Relaxed point defects in CS14 (R-3m)

Each is one defect in a periodic cell, named by the atoms that it adds and removes. Nearby atoms may have rearranged, and its site needn't be the most stable one. Unless it was free, the lattice is the bulk crystal's, which may come from another functional.

P in place of one S atom (C4PS55, charge -1), loosely relaxed in r2SCAN+rVV10:
60
Lattice="0 0 -11.5368 -10.6883 6.1709 -3.8456 10.6883 6.1709 -3.8456" pbc="T T T"
S -2.071 9.26 -17.304
S -3.294 8.04 -16.191
S 7.436 8.041 -16.155
S -7.375 8.055 -16.197
S 3.237 8.041 -16.139
S 0.028 9.904 -14.588
S -0.041 6.155 -13.837
S -2.079 3.096 -13.465
S -3.722 5.949 -13.451
S 3.687 5.942 -13.474
S 6.977 5.938 -13.466
S -1.654 9.485 -13.469
S -6.999 5.956 -13.446
S 1.64 9.436 -13.428
S 5.329 5.482 -12.328
S -2.073 11.135 -12.32
S -5.379 5.553 -12.248
C 5.346 9.24 -11.545
S -0.006 3.793 -10.759
S -8.51 7.363 -10.774
S -2.117 7.376 -10.76
S 2.073 7.371 -10.767
S 0.019 0.013 -9.985
S 5.339 9.232 -9.994
S -1.657 3.329 -9.626
S 1.629 3.319 -9.61
P -7.244 6.171 -9.613
S -3.317 6.161 -9.617
S 3.29 6.177 -9.615
S 7.397 6.166 -9.614
S -1.656 9.011 -9.609
S 1.631 9.018 -9.624
S -5.345 3.093 -9.247
S 5.362 3.107 -9.231
S -8.516 4.974 -8.475
S -2.098 4.967 -8.469
S 2.089 4.962 -8.471
S -0.004 8.545 -8.475
C 5.352 3.103 -7.68
S -5.377 6.794 -6.98
S -2.098 1.219 -6.908
S 5.329 6.862 -6.901
S 5.333 3.083 -6.133
S -1.629 2.853 -5.76
S 1.665 2.891 -5.806
S -6.996 6.384 -5.781
S -3.719 6.386 -5.783
S 3.683 6.399 -5.763
S 6.975 6.399 -5.763
S 2.057 9.249 -5.768
S 0.001 6.148 -5.399
S -10.654 6.157 -5.395
S 0.052 2.407 -4.651
C -10.668 6.17 -3.844
C -0.022 6.152 -3.85
S 3.226 4.301 -3.092
S 7.417 4.292 -3.079
S -7.388 4.288 -3.029
S -3.328 4.287 -3.047
S 2.06 3.075 -1.934

P in place of one S atom (C4PS55, charge +1), loosely relaxed in r2SCAN+rVV10:
60
Lattice="0 0 -11.5368 -10.6883 6.1709 -3.8456 10.6883 6.1709 -3.8456" pbc="T T T"
S -2.057 9.258 -17.281
S -3.313 8.064 -16.18
S 3.306 8.052 -16.175
C 0.004 6.213 -15.385
C 10.662 6.178 -15.382
S 0.096 10.279 -14.624
S 0.006 6.286 -13.835
S 1.906 9.98 -13.582
S -3.668 5.928 -13.509
S 3.698 5.943 -13.47
S 6.995 5.952 -13.472
S 2.004 3.117 -13.431
S -6.969 5.907 -13.432
S -1.339 9.601 -13.35
S -5.334 9.233 -13.064
S 5.327 9.254 -13.076
S -3.257 1.884 -12.359
S -5.281 5.429 -12.353
S 3.203 1.899 -12.298
S 5.347 5.483 -12.336
C -5.397 9.185 -11.517
C 5.324 9.257 -11.522
S -8.748 7.177 -10.89
S -0.02 3.778 -10.757
S 8.61 7.345 -10.797
S -2.079 7.383 -10.741
S 2.03 7.378 -10.746
S -0.032 0.036 -9.988
S -5.456 9.14 -9.967
S 5.338 9.252 -9.975
P -7.529 5.762 -9.903
S -1.673 3.312 -9.632
S 1.623 3.32 -9.609
S 7.429 6.122 -9.64
S -3.305 6.172 -9.625
S 3.27 6.177 -9.625
S -1.673 9.038 -9.595
S 1.62 9.033 -9.599
S -2.091 4.966 -8.488
S 2.054 4.979 -8.479
S -0.028 8.584 -8.453
S 8.688 5.05 -8.418
S -8.563 5.143 -8.164
S 5.342 6.815 -6.918
S -5.411 6.915 -6.926
S 3.241 10.46 -6.915
S -1.579 2.799 -5.799
S -7.047 6.432 -5.772
S -3.753 6.429 -5.808
S 3.709 6.375 -5.755
S 7.002 6.384 -5.785
S 2.06 9.239 -5.76
S 1.723 2.484 -5.604
S 0.003 6.133 -5.396
S 10.653 6.161 -5.394
S -0.023 2.184 -4.596
S -3.241 4.278 -3.117
S 7.442 4.296 -3.062
S 3.245 4.278 -3.047
S -2.035 3.078 -1.965

P in place of one S atom (C4PS55, charge +3), loosely relaxed in r2SCAN+rVV10:
60
Lattice="0 0 -11.5368 -10.6883 6.1709 -3.8456 10.6883 6.1709 -3.8456" pbc="T T T"
S -7.509 7.979 -16.269
S 3.383 8.011 -16.318
S 7.467 8.029 -16.331
S -3.285 8.119 -16.292
S -0.047 9.646 -14.706
S -10.401 6.073 -14.316
S -0.005 6.08 -13.95
S -3.606 5.927 -13.587
S 3.634 5.854 -13.61
S 6.97 5.976 -13.612
S -1.758 9.481 -13.587
S -6.897 5.945 -13.53
S 1.592 9.449 -13.492
S -5.311 9.208 -13.259
C -10.314 6.287 -12.809
S 5.315 5.502 -12.491
S 1.888 11.237 -12.488
S -5.225 5.438 -12.44
C -5.367 9.218 -11.71
S -0.042 3.726 -10.891
S -1.968 7.429 -10.861
S 8.237 7.514 -10.86
S 2.066 7.368 -10.801
S 1.623 3.296 -9.764
S -1.607 9.126 -9.756
S -1.692 3.326 -9.727
S -7.445 6.141 -9.712
S 3.276 6.12 -9.72
S 7.246 6.132 -9.717
S -3.237 6.281 -9.723
S 1.684 9.051 -9.686
S -5.454 3.168 -9.361
S 8.629 5.032 -8.656
S 2.026 4.936 -8.597
S -2.074 5.009 -8.612
S 0.005 8.669 -8.561
C -5.468 3.172 -7.81
P 0.284 0.196 -7.278
S 2.209 1.348 -7.098
S -5.373 6.873 -7.004
S 5.407 6.857 -7.039
S 5.256 3.054 -6.313
S -5.469 3.169 -6.259
S 1.485 2.941 -5.911
S -7.014 6.351 -5.89
S 3.751 6.353 -5.926
S 7.06 6.358 -5.923
S -3.695 6.464 -5.889
S -2.038 9.307 -5.878
S -1.815 2.883 -5.826
S 2.105 9.232 -5.827
S 0.067 6.109 -5.515
S -0.099 2.282 -4.823
C 0.033 6.09 -3.963
S 3.268 4.172 -3.196
S -3.22 4.256 -3.179
S 7.463 4.332 -3.211
S -7.371 4.285 -3.111
S -1.98 3.048 -2.066
S 2.003 2.997 -2.085

P in place of one S atom (C4PS55, atomic moments summing to 0.5 μB), relaxed in r2SCAN+rVV10:
60
Lattice="0 0 -11.5368 -10.6883 6.1709 -3.8456 10.6883 6.1709 -3.8456" pbc="T T T"
S -2.044 9.267 -17.289
S -3.265 8.063 -16.16
S 3.262 8.065 -16.176
C -0.004 6.185 -15.381
S 0.058 10.062 -14.557
S -0.011 6.262 -13.834
S -6.973 5.925 -13.494
S -3.671 5.93 -13.496
S 6.986 5.946 -13.47
S 3.688 5.962 -13.475
S 2.02 3.12 -13.432
S -1.579 9.526 -13.429
S 1.709 9.597 -13.449
S 5.353 9.245 -13.087
S -5.321 5.463 -12.362
S -3.263 1.885 -12.346
S 3.252 1.927 -12.303
S 5.333 5.491 -12.338
C -5.361 9.243 -11.522
C 5.345 9.249 -11.537
S -0.022 3.784 -10.754
S -8.581 7.275 -10.847
S 8.589 7.34 -10.785
S -2.108 7.379 -10.751
S 2.047 7.358 -10.745
S -0.002 0.022 -9.987
S -5.398 9.214 -9.973
S 5.339 9.253 -9.987
P -7.278 6.113 -9.659
S -1.679 3.318 -9.633
S 1.611 3.31 -9.6
S -3.323 6.17 -9.62
S 3.27 6.161 -9.605
S 7.376 6.158 -9.623
S -1.678 9.025 -9.601
S 1.615 9.014 -9.611
S 5.367 3.103 -9.226
S 0.005 12.319 -9.24
S -2.101 4.968 -8.485
S 2.053 4.96 -8.463
S 8.608 4.995 -8.457
S -0.029 8.553 -8.469
S -8.549 5.026 -8.359
S 5.329 6.835 -6.908
S -5.364 6.903 -6.9
S 3.261 10.444 -6.938
S -3.261 10.458 -6.905
S -1.597 2.8 -5.804
S -7.012 6.447 -5.762
S -3.711 6.421 -5.773
S 3.685 6.392 -5.758
S 6.983 6.389 -5.771
S 2.044 9.253 -5.789
S 1.704 2.688 -5.72
S 0.005 6.106 -5.392
S 0.022 2.251 -4.653
S -3.244 4.278 -3.1
S 3.229 4.302 -3.06
S -2.038 3.069 -1.957
C 0 -0.001 0.001

P in place of one S atom (C4PS55, charge +2, atomic moments summing to 0.6 μB), loosely relaxed in r2SCAN+rVV10:
60
Lattice="0 0 -11.5368 -10.6883 6.1709 -3.8456 10.6883 6.1709 -3.8456" pbc="T T T"
S -7.527 7.972 -16.288
S 3.344 8.034 -16.27
S 7.499 8.004 -16.313
S -3.282 8.091 -16.296
S -0.052 9.653 -14.73
S -10.454 6.114 -14.351
S 0.004 6.075 -13.937
S -3.625 5.914 -13.561
S 3.651 5.871 -13.582
S 6.956 5.976 -13.587
S -1.743 9.453 -13.577
S -6.905 5.941 -13.545
S 1.597 9.437 -13.531
S -5.323 9.229 -13.261
C -10.3 6.332 -12.85
S 5.317 5.452 -12.462
S 1.907 11.221 -12.517
S -5.26 5.444 -12.416
C -5.375 9.225 -11.712
S -0.043 3.724 -10.872
S 8.278 7.486 -10.896
S -2.017 7.42 -10.841
S 2.052 7.372 -10.833
S 1.631 3.318 -9.752
S -1.702 3.337 -9.716
S -7.414 6.126 -9.718
S 7.268 6.124 -9.737
S -3.262 6.246 -9.707
S 3.282 6.158 -9.73
S -1.62 9.109 -9.737
S 1.693 9.057 -9.71
S -5.434 3.151 -9.348
S 8.642 5.017 -8.675
S -2.063 5.015 -8.585
S 2.045 4.97 -8.601
S 0.022 8.674 -8.576
C -5.45 3.159 -7.796
P 0.325 0.222 -7.317
S 2.249 1.348 -7.107
S 5.38 6.849 -7.023
S -5.368 6.895 -7.01
S 5.252 3.046 -6.314
S -5.455 3.16 -6.246
S -1.794 2.867 -5.862
S 1.515 2.945 -5.911
S -7.009 6.347 -5.903
S -3.702 6.439 -5.895
S 3.739 6.381 -5.881
S 7.044 6.358 -5.919
S -2.034 9.289 -5.875
S 2.091 9.237 -5.829
S 0.047 6.103 -5.502
S -0.078 2.277 -4.849
C 0.027 6.084 -3.95
S 3.259 4.202 -3.175
S -3.237 4.259 -3.17
S 7.475 4.341 -3.188
S -7.414 4.297 -3.136
S -1.988 3.046 -2.072
S 1.987 3.016 -2.079

One interstitial H atom (C4HS56, charge +1), loosely relaxed in r2SCAN+rVV10:
61
Lattice="0 0 -11.5368 -10.6883 6.1709 -3.8456 10.6883 6.1709 -3.8456" pbc="T T T"
C -0.008 12.333 -19.22
S -2.017 9.248 -17.271
S 3.286 8.029 -16.201
S 7.449 8.026 -16.152
S -3.226 8.05 -16.12
C 0.015 6.196 -15.392
S 0.059 10.105 -14.598
S 0.004 6.225 -13.843
S 10.648 6.161 -13.825
S 1.815 9.66 -13.602
S 3.705 5.922 -13.464
S 7.002 5.919 -13.465
S -2.04 3.091 -13.423
S -7.078 5.87 -13.397
S -3.751 5.901 -13.366
S -1.493 9.513 -13.404
S -5.31 9.181 -13.03
S 3.244 1.884 -12.305
S -5.425 5.334 -12.301
S 5.353 5.463 -12.327
S -2.037 11.153 -12.285
C -5.322 9.2 -11.483
S 2.085 7.337 -10.777
S 8.569 7.349 -10.751
S 0.007 3.729 -10.728
S -2.048 7.365 -10.748
H -6.668 5.785 -10.228
S -5.328 9.227 -9.93
S 1.68 9.013 -9.658
S -1.638 3.298 -9.578
S 1.665 3.294 -9.593
S 7.397 6.096 -9.621
S -3.262 6.174 -9.597
S 3.312 6.151 -9.633
S -1.617 9.029 -9.623
S -5.31 3.083 -9.293
S -7.424 6.511 -9.35
S 0.013 12.332 -9.232
S -2.05 4.971 -8.459
S 2.097 4.968 -8.477
S 0.036 8.586 -8.496
S -8.485 4.935 -8.393
C -5.337 3.096 -7.74
S 2.051 1.319 -6.928
S 5.379 6.83 -6.908
S -3.245 10.423 -6.888
S 3.182 10.439 -6.922
S -5.298 6.884 -6.844
S -5.359 3.097 -6.193
S -1.743 2.834 -5.75
S 1.544 2.942 -5.802
S 3.739 6.361 -5.769
S 7.034 6.382 -5.773
S 2.016 9.174 -5.805
S -6.964 6.403 -5.737
S -3.656 6.393 -5.716
S 0.024 6.167 -5.406
S -0.069 2.413 -4.64
S 3.272 4.267 -3.061
S -3.284 4.29 -3.002
S 2.038 3.068 -1.935

One interstitial H atom (C4HS56, charge -1), loosely relaxed in r2SCAN+rVV10:
61
Lattice="0 0 -11.5368 -10.6883 6.1709 -3.8456 10.6883 6.1709 -3.8456" pbc="T T T"
S -2.064 9.265 -17.279
S 7.442 8.037 -16.173
S -7.28 8.122 -16.209
S 3.259 8.057 -16.189
S -3.228 8.009 -16.143
C -0.006 6.17 -15.377
S 0.008 9.973 -14.597
S -0.026 6.185 -13.828
S -3.736 5.927 -13.46
S 3.675 5.986 -13.452
S -1.639 9.5 -13.462
S 1.652 9.5 -13.456
S -7.06 5.931 -13.43
S 6.965 5.929 -13.438
S -5.326 9.253 -13.081
S 5.341 9.252 -13.082
S -5.38 5.461 -12.325
S 5.307 5.519 -12.294
C 5.334 9.243 -11.532
S -0.013 3.748 -10.755
S -2.086 7.404 -10.757
S 2.046 7.355 -10.744
S 0.303 0.2 -10.053
S 5.325 9.234 -9.983
S -1.67 3.303 -9.634
S 1.601 3.258 -9.588
S 3.265 6.142 -9.615
S -7.386 6.178 -9.591
S -3.294 6.194 -9.62
S 7.401 6.176 -9.617
S 1.643 9.03 -9.623
S -1.642 9.068 -9.63
S 2.05 4.944 -8.478
S -8.611 4.979 -8.459
S -2.082 4.969 -8.499
S 8.63 4.986 -8.477
S -0.008 8.596 -8.484
C 5.344 3.088 -7.687
H -1.177 11.567 -7.718
C -0.279 12.17 -7.731
S -2.062 1.2 -6.91
S 2.076 1.199 -6.888
S -5.277 6.81 -6.916
S 5.364 6.853 -6.909
S 3.225 10.466 -6.907
S 5.322 3.093 -6.137
S -1.641 2.855 -5.764
S 1.65 2.858 -5.753
S -6.933 6.424 -5.757
S -3.627 6.368 -5.775
S 3.711 6.399 -5.778
S 7.026 6.392 -5.785
S 2.019 9.249 -5.781
S 0.015 6.153 -5.389
S 0.003 2.387 -4.619
S -3.289 4.267 -3.051
S 3.254 4.343 -3.073
S 7.332 4.24 -3.003
S -2.042 3.078 -1.929
S 2.1 3.069 -1.938
S 0.26 0.214 -1.573

One interstitial H atom (C4HS56, atomic moments summing to 0.7 μB), loosely relaxed in r2SCAN+rVV10:
61
Lattice="0 0 -11.5368 -10.6883 6.1709 -3.8456 10.6883 6.1709 -3.8456" pbc="T T T"
S -2.03 9.261 -17.274
S -7.486 8.012 -16.16
S 7.437 8.043 -16.17
S 3.26 8.052 -16.171
S -3.259 8.063 -16.147
S 0.006 9.957 -14.601
S -0.019 6.184 -13.832
S -7.013 5.931 -13.452
S -3.72 5.931 -13.461
S 3.703 5.911 -13.451
S -1.638 9.502 -13.455
S 1.652 9.49 -13.465
S 6.997 5.951 -13.428
S -5.325 9.249 -13.081
S 5.349 9.246 -13.086
S -5.361 5.476 -12.315
S 5.35 5.468 -12.303
C 5.335 9.247 -11.536
S -0.011 3.761 -10.76
S -2.094 7.384 -10.764
S 2.064 7.353 -10.76
S 0.289 0.199 -10.006
S 5.321 9.247 -9.987
S -1.661 3.317 -9.622
S 1.628 3.298 -9.608
S -7.39 6.173 -9.613
S -3.301 6.18 -9.618
S 3.279 6.151 -9.619
S 7.4 6.176 -9.608
S -1.645 9.038 -9.63
S 1.651 9.014 -9.627
S -8.594 4.963 -8.471
S -2.085 4.973 -8.484
S 2.073 4.952 -8.471
S 8.624 4.984 -8.468
S -0.002 8.583 -8.485
C 5.342 3.086 -7.686
H -1.107 11.644 -7.697
S -2.083 1.21 -6.91
S 2.075 1.197 -6.907
S -5.351 6.875 -6.9
S 5.343 6.85 -6.916
S 3.242 10.457 -6.912
S 5.321 3.092 -6.136
S -1.65 2.86 -5.769
S 1.642 2.851 -5.769
S -7 6.382 -5.781
S -3.705 6.418 -5.757
S 3.699 6.398 -5.772
S 6.996 6.398 -5.78
S 2.037 9.247 -5.773
S 0.014 6.155 -5.394
S -0.004 2.402 -4.627
C 10.522 6.075 -3.86
C -0.002 6.169 -3.845
S -3.282 4.281 -3.068
S 3.274 4.261 -3.059
S 7.447 4.299 -3.038
S -2.055 3.091 -1.929
S 2.031 3.068 -1.943
S 0.239 0.164 -1.585

B in place of one C atom (BC7S112, charge -1), relaxed in r2SCAN+rVV10:
120
Lattice="10.6883 6.1709 7.6912 -10.6883 6.1709 7.6912 0 -12.3418 7.6912" pbc="T T T"
S -0.002 0.012 1.67
C 0 -6.171 3.846
C -5.344 3.085 3.846
C 5.344 3.085 3.845
S 0.001 -2.379 4.633
S -2.063 1.19 4.634
S 2.063 1.189 4.632
S -0.002 -6.168 5.395
S -5.346 3.088 5.395
S 5.341 3.088 5.395
S -1.642 -2.851 5.773
S 1.645 -2.853 5.772
S -3.293 0.004 5.774
S 3.294 0.002 5.772
S -1.649 2.849 5.774
S 1.649 2.847 5.773
S -2.086 -1.203 6.918
S 2.087 -1.204 6.917
S 0 2.406 6.917
C -5.344 -3.085 7.691
C 5.344 -3.086 7.691
C 0 6.171 7.691
B 10.68 6.167 7.69
S 0 -8.593 8.492
S -2.079 -4.982 8.475
S 2.079 -4.983 8.474
S -5.354 0.692 8.474
S 5.355 0.691 8.474
S -7.448 4.298 8.491
S -3.277 4.29 8.473
S 3.275 4.291 8.474
S 7.446 4.297 8.49
S -5.347 -3.084 9.241
S 5.343 -3.084 9.241
S -0.002 6.174 9.241
S -1.638 -9.059 9.633
S 1.64 -9.061 9.63
S -3.295 -6.185 9.614
S 3.296 -6.187 9.611
S -1.649 -3.328 9.617
S 1.648 -3.33 9.616
S -7.005 0.243 9.612
S -3.707 0.237 9.615
S 3.708 0.238 9.616
S 7.006 0.24 9.611
S -8.67 3.111 9.631
S -2.059 3.092 9.614
S 2.059 3.092 9.616
S 8.668 3.109 9.628
S -3.714 5.944 9.61
S 3.711 5.945 9.612
S 7.029 5.948 9.631
S -7.031 5.95 9.631
S 0.002 -0.002 9.987
S 7.443 1.894 10.75
S -5.365 5.496 10.75
S -2.08 -7.39 10.753
S 2.082 -7.392 10.751
S -0.001 -3.778 10.758
S -7.443 1.896 10.751
S -3.271 1.889 10.757
S 3.271 1.89 10.758
S 5.362 5.495 10.751
C 0 0 11.537
S -5.365 -5.495 12.323
S 5.363 -5.496 12.323
S -7.445 -1.897 12.324
S -3.273 -1.89 12.314
S 3.271 -1.889 12.316
S 7.444 -1.895 12.323
S 0.001 3.778 12.315
S -2.082 7.392 12.321
S 2.081 7.39 12.321
S -0.002 0.002 13.087
S -7.032 -5.95 13.442
S 7.031 -5.95 13.441
S -8.672 -3.112 13.444
S 8.668 -3.111 13.443
S -1.639 9.061 13.441
S 1.638 9.058 13.442
S -3.714 -5.946 13.462
S 3.713 -5.944 13.463
S -2.06 -3.093 13.456
S 2.059 -3.092 13.459
S -7.008 -0.243 13.463
S -3.71 -0.239 13.457
S 3.707 -0.237 13.459
S 7.004 -0.242 13.462
S -1.648 3.331 13.457
S 1.648 3.328 13.457
S -3.296 6.187 13.462
S 3.295 6.185 13.46
S 0.002 -6.174 13.833
S -5.343 3.083 13.833
S 5.347 3.084 13.833
S -7.451 -4.3 14.584
S -3.278 -4.291 14.599
S 3.277 -4.29 14.6
S 7.445 -4.298 14.582
S -5.356 -0.693 14.599
S 5.354 -0.692 14.6
S -2.079 4.984 14.599
S 2.079 4.982 14.598
S -0.001 8.592 14.58
S 0 -2.407 16.155
S -2.088 1.205 16.156
S 2.086 1.203 16.155
S -1.649 -2.848 17.299
S 1.649 -2.85 17.299
S -3.295 -0.003 17.3
S 3.293 -0.004 17.299
S -1.646 2.852 17.301
S 1.642 2.85 17.3
S -5.342 -3.088 17.678
S 5.346 -3.088 17.678
S 0.002 6.168 17.679
S -2.063 -1.189 18.439
S 2.062 -1.191 18.439
S -0.002 2.378 18.44
S -0.014 -0.019 21.402

B in place of one C atom (BC7S112, atomic moments summing to 0.6 μB), relaxed in r2SCAN+rVV10:
120
Lattice="10.6883 6.1709 7.6912 -10.6883 6.1709 7.6912 0 -12.3418 7.6912" pbc="T T T"
B -0.019 -0.007 0.073
S 0.011 0.029 1.741
C 0 -6.171 3.846
C -5.345 3.086 3.846
C 5.345 3.086 3.846
S 0.003 -2.397 4.63
S -2.077 1.199 4.631
S 2.081 1.199 4.639
S -0.002 -6.168 5.396
S -5.347 3.089 5.396
S 5.343 3.088 5.396
S -1.645 -2.853 5.767
S 1.653 -2.853 5.766
S -3.297 0.001 5.768
S 3.303 0.004 5.777
S -1.645 2.856 5.769
S 1.654 2.854 5.778
S -2.08 -1.201 6.909
S 2.087 -1.203 6.912
S 0.001 2.403 6.913
C -5.344 -3.086 7.692
C 5.344 -3.086 7.692
C 0 6.171 7.692
S 0.019 -8.55 8.482
S -2.072 -4.981 8.479
S 2.083 -4.976 8.479
S -5.348 0.687 8.472
S 5.348 0.684 8.477
S -7.408 4.285 8.467
S -3.267 4.288 8.472
S 3.268 4.284 8.476
S 7.426 4.278 8.486
S -5.347 -3.084 9.242
S 5.342 -3.083 9.241
S -0.002 6.173 9.241
S -1.637 -9.018 9.602
S 1.656 -9.024 9.625
S -3.296 -6.179 9.617
S 3.307 -6.171 9.616
S -1.649 -3.327 9.622
S 1.65 -3.322 9.617
S -6.999 0.235 9.611
S -3.704 0.232 9.617
S 3.7 0.232 9.616
S 6.997 0.226 9.614
S -8.642 3.087 9.588
S -2.052 3.089 9.615
S 2.051 3.085 9.617
S 8.646 3.085 9.626
S -6.997 5.943 9.606
S -3.7 5.944 9.609
S 3.698 5.941 9.613
S 6.999 5.933 9.624
S 0.002 -0.002 9.987
S -7.434 1.891 10.747
S -5.349 5.489 10.748
S -2.078 -7.375 10.759
S 2.089 -7.366 10.76
S 0.002 -3.774 10.758
S -3.271 1.888 10.752
S 3.269 1.886 10.756
S 7.428 1.878 10.756
S 5.343 5.486 10.755
C 0 0 11.537
S -5.35 -5.486 12.322
S 5.347 -5.49 12.327
S -7.432 -1.883 12.322
S -3.27 -1.886 12.319
S 3.27 -1.887 12.324
S 7.434 -1.886 12.329
S -0.002 3.772 12.318
S -2.091 7.366 12.316
S 2.083 7.374 12.315
S -0.003 0.002 13.087
S -7.005 -5.934 13.456
S -3.703 -5.941 13.462
S 3.697 -5.943 13.466
S 6.994 -5.94 13.472
S -8.651 -3.088 13.455
S -2.053 -3.086 13.458
S 2.05 -3.088 13.461
S 8.639 -3.084 13.489
S -6.999 -0.229 13.462
S -3.702 -0.232 13.459
S 3.701 -0.23 13.459
S 6.996 -0.23 13.463
S -1.65 3.319 13.459
S 1.648 3.323 13.455
S -3.308 6.169 13.459
S 3.299 6.174 13.457
S -1.655 9.021 13.454
S 1.637 9.014 13.474
S 0.002 -6.172 13.833
S -5.343 3.083 13.833
S 5.346 3.084 13.833
S -7.428 -4.279 14.595
S -3.271 -4.284 14.599
S 3.265 -4.287 14.603
S 7.399 -4.278 14.608
S -5.35 -0.685 14.598
S 5.346 -0.685 14.602
S -2.085 4.973 14.597
S 2.073 4.979 14.595
S -0.017 8.538 14.593
S -0.002 -2.403 16.165
S -2.087 1.204 16.166
S 2.079 1.202 16.168
S -1.653 -2.852 17.303
S 1.646 -2.853 17.308
S -3.301 -0.001 17.304
S 3.294 0 17.309
S -1.652 2.854 17.311
S 1.644 2.854 17.311
S -5.34 -3.087 17.679
S 5.345 -3.088 17.678
S 0.002 6.167 17.679
S -2.078 -1.196 18.441
S 2.071 -1.196 18.446
S -0.004 2.393 18.447
S -0.046 -0.044 21.479
